Relaxed point defects in Li2Ga2SiTe2S4 (I-42d)

Each is one defect in a periodic cell, named by the atoms that it adds and removes. Nearby atoms may have rearranged, and its site needn't be the most stable one. Unless it was free, the lattice is the bulk crystal's, which may come from another functional.

Si in place of one Ga atom (Ga15Li16S32Si9Te16, charge +1), relaxed in r2SCAN:
88
Lattice="0 -12.0077 0 12.0077 0 0 -3.0019 3.0019 14.7176" pbc="T T T"
Si 0.002 -11.997 0.003
Si 6.004 -6.014 0.026
S 1.508 -10.808 0.944
S 7.501 -10.83 0.896
S 10.512 -7.176 0.918
S 1.511 -4.801 0.939
S 4.496 -1.207 0.928
S 10.507 -1.197 0.928
S 4.498 -7.199 0.972
S 7.51 -4.812 0.956
Li 0.007 -8.984 1.731
Li 6.032 -9.003 1.742
Li -0.007 -3.008 1.751
Li 5.984 -3.017 1.761
Ga 8.993 -0.004 2.236
Ga 2.986 -5.999 2.284
Ga 9.026 -5.997 2.276
Ga 3.013 0.004 2.256
Te 10.538 -10.486 3.639
Te 4.561 -10.502 3.668
Te 1.429 -7.494 3.71
Te 7.473 -7.5 3.693
Te 4.538 -4.504 3.709
Te 10.579 -4.51 3.712
Te 1.461 -1.514 3.659
Te 7.453 -1.5 3.665
Ga 3.005 -9.011 5.079
Ga 8.994 -9.03 5.099
Ga 3.013 -2.969 5.109
Ga 9.001 -2.996 5.079
Li -0.007 0.004 5.484
Li 6.009 -6.006 5.633
Li 6.005 0.001 5.609
Li 0.001 -6.005 5.729
S 1.512 -10.242 6.408
S 7.516 -10.22 6.433
S 4.49 -7.828 6.419
S 7.518 -4.178 6.422
S 4.492 -1.781 6.44
S 10.493 -1.768 6.41
S 10.479 -7.899 6.514
S 1.528 -4.109 6.517
Si 0.053 -9.039 7.374
Si 6.003 -9.016 7.358
Si -0.055 -2.97 7.374
Si 6.003 -2.99 7.36
S 1.205 -7.51 8.304
S 7.192 -7.495 8.28
S -1.207 -4.499 8.306
S 4.815 -4.512 8.281
S 7.196 -1.488 8.306
S 4.809 1.49 8.304
S 1.131 -1.414 8.39
S -1.128 1.413 8.395
Li 3.063 -8.953 9.055
Li 8.987 -8.987 9.071
Li 8.944 -3.052 9.051
Li 3.019 -3.023 9.076
Ga 0.002 -6.004 9.636
Ga 6.005 -6.002 9.608
Si 0.004 -0.002 9.612
Ga 6.001 0 9.632
Te -1.516 -7.556 11.014
Te 4.508 -7.549 11.035
Te 1.519 -4.452 11.02
Te 7.503 -4.457 11.037
Te 4.518 -1.583 11.03
Te -1.5 -1.479 10.971
Te 1.498 1.479 10.973
Te 7.495 1.577 11.024
Ga 9.007 -6.002 12.449
Ga 9.001 0.066 12.448
Ga 3.007 -6.007 12.454
Ga 3.009 -0.072 12.454
Li -0.035 -8.97 12.97
Li 6.002 -8.987 12.991
Li 0.042 -3.038 12.983
Li 6.011 -3.025 12.999
S 1.791 -7.514 13.739
S -1.792 -4.494 13.745
S 7.85 -1.501 13.706
S 4.163 1.502 13.697
S 7.818 -7.49 13.776
S 4.189 -4.517 13.791
S 1.799 -1.506 13.796
S -1.793 1.508 13.778
Si -2.981 -2.991 14.699
Si 2.981 2.99 14.687

One Li vacancy (Ga36Li35S72Si18Te36, charge -1), relaxed in r2SCAN:
197
Lattice="18.0116 0 0 0 18.0116 0 9.0058 9.0058 14.7176" pbc="T T T"
Si 0.003 5.997 0.007
Si 6.002 6.003 0.004
Si 12.008 6.002 0.003
Si 6.004 12.01 0.003
Si 12.01 12.008 0.005
Si 18.009 12.015 0.009
Si 6.003 18.012 0.004
Si 12.008 18.009 0.005
Si 18.012 18.011 0.009
S 1.506 1.189 0.944
S 13.508 1.186 0.949
S 10.504 4.808 0.949
S 4.497 10.823 0.95
S 4.503 16.825 0.95
S 16.506 16.822 0.944
S 7.508 1.195 0.95
S 4.5 4.811 0.951
S 16.513 4.801 0.951
S 1.505 7.189 0.955
S 7.508 7.194 0.951
S 13.515 7.189 0.951
S 10.503 10.818 0.952
S 16.507 10.822 0.956
S 1.499 13.21 0.952
S 7.507 13.203 0.95
S 13.511 13.201 0.952
S 10.502 16.817 0.951
Li 12.017 3.001 1.747
Li 5.996 9.005 1.742
Li 12.014 9.006 1.741
Li 18.01 9.005 1.749
Li 5.993 15.011 1.748
Li 5.985 2.99 1.757
Li 17.967 2.954 1.802
Li 12.025 15.022 1.757
Li 18.056 15.058 1.803
Ga 2.994 5.988 2.285
Ga 9.004 5.998 2.271
Ga 15.012 5.991 2.275
Ga 3.001 12.021 2.276
Ga 9.005 12.012 2.273
Ga 15.016 12.023 2.285
Ga 2.98 17.986 2.297
Ga 9.005 18.012 2.271
Ga 15.032 18.038 2.296
Te 7.456 4.493 3.684
Te 13.473 4.48 3.684
Te 19.457 4.487 3.691
Te 4.548 7.504 3.683
Te 10.558 7.502 3.679
Te 16.563 7.494 3.687
Te 7.453 10.506 3.681
Te 13.463 10.505 3.682
Te 19.46 10.515 3.684
Te 4.536 13.534 3.686
Te 10.557 13.514 3.682
Te 16.563 13.525 3.691
Te 7.453 16.513 3.683
Te 13.482 16.497 3.682
Te 4.534 19.524 3.683
Te 10.559 19.509 3.683
Te 19.415 16.599 3.756
Te 16.61 19.422 3.755
Ga 9.007 9.003 5.095
Ga 15.014 9.002 5.093
Ga 21.008 9.006 5.094
Ga 9.006 15.015 5.099
Ga 15.051 15.039 5.143
Ga 20.97 15.049 5.07
Ga 9.008 21.006 5.1
Ga 15.05 20.972 5.068
Ga 20.973 20.982 5.14
Li 5.998 5.997 5.618
Li 12.022 5.99 5.609
Li 18.012 5.978 5.628
Li 5.989 12.02 5.609
Li 12.014 12.012 5.618
Li 18.01 12.032 5.625
Li 5.98 18.024 5.605
Li 12.032 17.997 5.604
S 4.505 4.187 6.416
S 10.503 4.194 6.419
S 16.506 4.171 6.416
S 7.507 7.81 6.417
S 13.509 7.812 6.417
S 19.513 7.809 6.415
S 4.502 10.198 6.416
S 10.504 10.2 6.415
S 16.509 10.2 6.413
S 7.508 13.816 6.417
S 13.505 13.824 6.418
S 19.515 13.837 6.417
S 4.503 16.201 6.409
S 10.502 16.207 6.423
S 16.528 16.251 6.404
S 7.509 19.816 6.423
S 13.507 19.82 6.41
S 19.494 19.772 6.401
Si 17.999 15.047 7.339
Si 18.023 20.975 7.339
Si 6.004 9.005 7.362
Si 12.007 9.006 7.362
Si 18.011 9.006 7.359
Si 5.999 15.013 7.355
Si 12.007 15.01 7.365
Si 6.004 21.013 7.364
Si 12.012 21.009 7.357
S 10.813 7.504 8.309
S 16.819 7.503 8.306
S 22.822 7.5 8.304
S 7.196 10.508 8.309
S 13.2 10.512 8.305
S 19.203 10.509 8.307
S 10.809 13.508 8.312
S 16.817 13.509 8.283
S 22.824 13.502 8.302
S 7.199 16.508 8.31
S 13.197 16.518 8.309
S 10.812 19.514 8.312
S 22.825 19.504 8.307
S 7.202 22.517 8.31
S 13.197 22.522 8.303
S 19.205 22.514 8.281
S 19.21 16.483 8.359
S 16.811 19.539 8.357
Li 9.004 9.005 9.113
Li 15.012 9.009 9.105
Li 21.011 9.004 9.105
Li 9.004 15.011 9.109
Li 15.032 15.03 9.075
Li 21.01 14.994 9.109
Li 9.005 21.013 9.108
Li 15.011 21.029 9.107
Li 20.989 20.992 9.072
Ga 6.002 5.998 9.628
Ga 12.007 6.003 9.629
Ga 18.021 5.985 9.605
Ga 6.001 12.009 9.63
Ga 12.008 12.014 9.629
Ga 18.001 12.027 9.608
Ga 6.003 18.005 9.626
Ga 12.004 18.015 9.629
Ga 18.011 18.013 9.602
Te 19.509 7.541 11.032
Te 7.496 7.55 11.046
Te 13.509 7.552 11.041
Te 10.514 10.46 11.044
Te 16.516 10.469 11.036
Te 22.514 10.458 11.044
Te 19.512 13.55 11.043
Te 7.507 13.551 11.042
Te 13.519 13.562 11.033
Te 10.505 16.466 11.045
Te 16.515 16.471 11.04
Te 22.516 16.461 11.047
Te 7.503 19.555 11.041
Te 13.507 19.56 11.046
Te 19.509 19.553 11.04
Te 10.503 22.471 11.042
Te 16.512 22.473 11.04
Te 22.504 22.458 11.029
Ga 9.007 12.004 12.462
Ga 15.011 12.01 12.454
Ga 21.007 12.001 12.458
Ga 9.005 18.013 12.464
Ga 15.012 18.011 12.453
Ga 21.013 18.014 12.454
Ga 9.004 24.019 12.463
Ga 15.018 24.022 12.455
Ga 21.014 24.011 12.451
Li 12.008 9.007 12.988
Li 18.013 9.005 12.962
Li 24.015 9.004 12.991
Li 12.012 15.01 12.973
Li 18.009 15.016 12.967
Li 24.017 15.006 12.979
Li 12.006 21.018 12.979
Li 18.014 21.008 12.966
Li 24.01 21.014 12.971
S 13.819 10.513 13.776
S 19.814 10.502 13.775
S 25.823 10.509 13.773
S 10.205 13.508 13.772
S 16.205 13.509 13.776
S 22.205 13.502 13.777
S 13.815 16.516 13.783
S 19.822 16.512 13.779
S 25.825 16.51 13.784
S 10.198 19.514 13.783
S 16.203 19.512 13.78
S 22.209 19.507 13.785
S 13.819 22.522 13.775
S 19.819 22.513 13.776
S 25.818 22.515 13.773
S 10.2 25.515 13.772
S 16.21 25.52 13.773
S 22.204 25.508 13.775
